Relaxed structures: P-3m1 TiTe2(0001) on F-43m YPtSb(110)

10 cells of TiTe2(0001) on 4 of YPtSb(110), with [1-100] along [001]; the film is strained by +0.2% and −1.8% in the plane and +1.1% along its normal. The learned potential PET-MAD placed the film on the substrate, for up to three pairs of terminations. DFT then relaxed up to 6 Å on each side of the interface, with the rest of the substrate held and the rest of the film rigid, and the same atoms of each slab alone.

The interface (40 Pt, 40 Sb, 40 Te, 20 Ti and 40 Y atoms), relaxed in r2SCAN+rVV10:
180
Lattice="0 6.5655 0 -18.5701 0 0 0 0 48" pbc="T T F"
Sb -16.25 6.561 7.12
Sb -11.607 6.561 7.12
Sb -6.965 6.561 7.12
Sb -2.322 6.561 7.12
Y -16.247 3.272 7.221
Y -11.604 3.272 7.221
Y -6.962 3.272 7.221
Y -2.319 3.272 7.221
Pt -18.568 4.957 7.415
Pt -13.925 4.957 7.415
Pt -9.283 4.957 7.415
Pt -4.64 4.957 7.415
Y -13.927 0.022 9.544
Y -9.285 0.022 9.544
Y -4.642 0.022 9.544
Y 0 0.022 9.544
Pt -16.251 1.679 9.524
Pt -11.609 1.679 9.524
Pt -6.966 1.679 9.524
Pt -2.324 1.679 9.524
Sb -13.928 3.266 9.55
Sb -9.286 3.266 9.55
Sb -4.643 3.266 9.55
Sb -0.001 3.266 9.55
Sb -16.249 0 11.862
Sb -11.606 0 11.862
Sb -6.964 0 11.862
Sb -2.321 0 11.862
Y -16.249 3.283 11.862
Y -11.606 3.283 11.862
Y -6.964 3.283 11.862
Y -2.321 3.283 11.862
Pt -13.928 4.924 11.862
Pt -9.285 4.924 11.862
Pt -4.643 4.924 11.862
Pt 0 4.924 11.862
Y -13.928 0 14.183
Y -9.285 0 14.183
Y -4.643 0 14.183
Y 0 0 14.183
Pt -16.249 1.641 14.183
Pt -11.606 1.641 14.183
Pt -6.964 1.641 14.183
Pt -2.321 1.641 14.183
Sb -13.928 3.283 14.183
Sb -9.285 3.283 14.183
Sb -4.643 3.283 14.183
Sb 0 3.283 14.183
Sb -16.249 0 16.505
Sb -11.606 0 16.505
Sb -6.964 0 16.505
Sb -2.321 0 16.505
Y -16.249 3.283 16.505
Y -11.606 3.283 16.505
Y -6.964 3.283 16.505
Y -2.321 3.283 16.505
Pt -13.928 4.924 16.505
Pt -9.285 4.924 16.505
Pt -4.643 4.924 16.505
Pt 0 4.924 16.505
Y -13.928 0 18.826
Y -9.285 0 18.826
Y -4.643 0 18.826
Y 0 0 18.826
Pt -16.249 1.641 18.826
Pt -11.606 1.641 18.826
Pt -6.964 1.641 18.826
Pt -2.321 1.641 18.826
Sb -13.928 3.283 18.826
Sb -9.285 3.283 18.826
Sb -4.643 3.283 18.826
Sb 0 3.283 18.826
Sb -16.249 0 21.147
Sb -11.606 0 21.147
Sb -6.964 0 21.147
Sb -2.321 0 21.147
Y -16.249 3.283 21.147
Y -11.606 3.283 21.147
Y -6.964 3.283 21.147
Y -2.321 3.283 21.147
Pt -13.928 4.924 21.147
Pt -9.285 4.924 21.147
Pt -4.643 4.924 21.147
Pt 0 4.924 21.147
Y -13.928 0 23.468
Y -9.285 0 23.468
Y -4.643 0 23.468
Y 0 0 23.468
Pt -16.249 1.641 23.468
Pt -11.606 1.641 23.468
Pt -6.964 1.641 23.468
Pt -2.321 1.641 23.468
Sb -13.928 3.283 23.468
Sb -9.285 3.283 23.468
Sb -4.643 3.283 23.468
Sb 0 3.283 23.468
Y -11.606 3.334 25.727
Sb -11.607 0.009 25.801
Y -16.265 3.294 25.771
Y -6.947 3.287 25.778
Y -2.324 3.28 25.771
Pt -18.568 4.963 25.8
Pt -13.935 4.987 25.817
Pt -9.277 4.984 25.813
Pt -4.647 4.961 25.802
Sb -6.964 6.55 25.835
Sb -2.322 6.505 25.824
Sb -16.249 6.555 25.831
Pt -2.318 1.592 27.887
Sb -13.918 3.146 27.875
Sb -9.298 3.145 27.878
Pt -16.225 1.569 28.016
Pt -11.61 1.604 27.963
Pt -6.992 1.564 28.02
Sb -4.642 3.135 27.989
Sb -0.001 3.139 27.975
Y -18.534 6.411 28.312
Y -4.675 6.398 28.321
Y -13.891 6.488 28.316
Y -9.331 6.481 28.311
Te -11.642 1.345 30.659
Te -15.592 1.386 30.724
Te -7.704 1.392 30.735
Te -13.57 4.58 30.739
Te -9.733 4.591 30.742
Te -17.329 4.726 30.836
Te -5.984 4.737 30.847
Te -2.38 4.76 30.9
Te -4.13 1.425 31.028
Te -0.636 1.423 31.001
Ti -13.582 0.277 32.376
Ti -9.717 0.277 32.386
Ti -11.645 3.57 32.398
Ti -15.479 3.604 32.477
Ti -7.833 3.607 32.49
Ti -17.294 0.287 32.636
Ti -6.025 0.288 32.664
Ti -4.195 3.641 32.666
Ti -0.557 3.638 32.651
Ti -2.374 0.285 32.792
Te -11.656 5.769 34.039
Te -13.513 2.449 34.055
Te -9.798 2.449 34.067
Te -15.321 5.755 34.187
Te -7.995 5.752 34.207
Te -17.2 2.491 34.264
Te -6.115 2.496 34.284
Te -2.368 2.513 34.377
Te -4.256 5.753 34.414
Te -0.481 5.751 34.399
Te -15.37 1.366 37.489
Te -11.656 1.366 37.489
Te -7.942 1.366 37.489
Te -4.228 1.366 37.489
Te -0.514 1.366 37.489
Te -17.227 4.649 37.489
Te -13.513 4.649 37.489
Te -9.799 4.649 37.489
Te -6.085 4.649 37.489
Te -2.371 4.649 37.489
Ti -17.23 0.274 39.207
Ti -13.516 0.274 39.207
Ti -9.802 0.274 39.207
Ti -6.087 0.274 39.207
Ti -2.373 0.274 39.207
Ti -15.373 3.557 39.207
Ti -11.659 3.557 39.207
Ti -7.944 3.557 39.207
Ti -4.231 3.557 39.207
Ti -0.516 3.557 39.207
Te -17.227 2.443 40.932
Te -13.512 2.443 40.932
Te -9.799 2.443 40.932
Te -6.084 2.443 40.932
Te -2.37 2.443 40.932
Te -15.369 5.726 40.932
Te -11.655 5.726 40.932
Te -7.941 5.726 40.932
Te -4.227 5.726 40.932
Te -0.513 5.726 40.932

The strained slab of P-3m1 TiTe2(0001) alone (40 Te and 20 Ti atoms), relaxed in r2SCAN+rVV10:
60
Lattice="0 6.5655 0 -18.5701 0 0 0 0 24" pbc="T T F"
Te -15.369 1.436 6.941
Te -11.655 1.436 6.941
Te -7.941 1.436 6.941
Te -4.227 1.437 6.941
Te -0.513 1.437 6.941
Te -17.225 4.719 6.941
Te -13.511 4.718 6.941
Te -9.797 4.719 6.941
Te -6.084 4.719 6.941
Te -2.369 4.719 6.941
Ti -17.224 0.334 8.665
Ti -13.51 0.335 8.667
Ti -9.797 0.334 8.667
Ti -6.082 0.335 8.666
Ti -2.368 0.335 8.665
Ti -15.37 3.617 8.666
Ti -11.656 3.617 8.666
Ti -7.942 3.617 8.666
Ti -4.229 3.619 8.666
Ti -0.515 3.617 8.666
Te -17.225 2.511 10.369
Te -13.511 2.51 10.369
Te -9.797 2.511 10.369
Te -6.083 2.511 10.369
Te -2.369 2.511 10.369
Te -15.369 5.793 10.369
Te -11.655 5.793 10.369
Te -7.941 5.794 10.369
Te -4.227 5.794 10.369
Te -0.513 5.794 10.368
Te -15.37 1.396 13.595
Te -11.656 1.396 13.595
Te -7.942 1.396 13.595
Te -4.228 1.396 13.595
Te -0.514 1.396 13.595
Te -17.227 4.679 13.595
Te -13.513 4.679 13.595
Te -9.799 4.679 13.595
Te -6.085 4.679 13.595
Te -2.371 4.679 13.595
Ti -17.23 0.305 15.313
Ti -13.515 0.305 15.313
Ti -9.802 0.305 15.313
Ti -6.087 0.305 15.313
Ti -2.373 0.305 15.313
Ti -15.373 3.587 15.313
Ti -11.658 3.587 15.313
Ti -7.944 3.587 15.313
Ti -4.23 3.587 15.313
Ti -0.516 3.587 15.313
Te -17.226 2.473 17.038
Te -13.512 2.473 17.038
Te -9.798 2.473 17.038
Te -6.084 2.473 17.038
Te -2.37 2.473 17.038
Te -15.369 5.756 17.038
Te -11.655 5.756 17.038
Te -7.941 5.756 17.038
Te -4.227 5.756 17.038
Te -0.513 5.756 17.038
